Relaxed surfaces of Au2Ti4C2Si (P63/mmc)

Miller indices refer to the conventional cell with roughly a = 3.1 Å, c = 30.9 Å. A slab's termination, or an adsorbate's site, needn't be the most stable one. Unless it was free, the lattice is the bulk crystal's, which may come from another functional.

A (0001) slab (4 Au, 4 C, 2 Si and 8 Ti atoms), relaxed in r2SCAN:
18
Lattice="3.0627 0 0 -1.5314 2.6524 0 0 0 43.0708" pbc="T T F"
Au 0 1.768 7.406
Ti 0 0 9.524
C 1.531 0.884 10.643
Ti 0 1.768 11.838
Si 0 0 13.858
Ti 0 1.768 15.872
C 1.531 0.884 17.062
Ti 0 0 18.198
Au 0 1.768 20.351
Au 1.531 0.884 22.72
Ti 0 0 24.872
C 0 1.768 26.009
Ti 1.531 0.884 27.199
Si 0 0 29.213
Ti 1.531 0.884 31.233
C 0 1.768 32.428
Ti 0 0 33.547
Au 1.531 0.884 35.665

A (0001) slab with Au2 beyond the crystal's formula (6 Au, 4 C, 2 Si and 8 Ti atoms), relaxed in r2SCAN:
20
Lattice="3.0627 0 0 -1.5314 2.6524 0 0 0 47.8213" pbc="T T F"
Au 1.531 0.884 7.444
Au 0 1.768 9.763
Ti 0 0 11.884
C 1.531 0.884 13.019
Ti 0 1.768 14.206
Si 0 0 16.221
Ti 0 1.768 18.246
C 1.531 0.884 19.432
Ti 0 0 20.567
Au 0 1.768 22.724
Au 1.531 0.884 25.097
Ti 0 0 27.254
C 0 1.768 28.389
Ti 1.531 0.884 29.575
Si 0 0 31.6
Ti 1.531 0.884 33.615
C 0 1.768 34.802
Ti 0 0 35.937
Au 1.531 0.884 38.058
Au 0 1.768 40.377
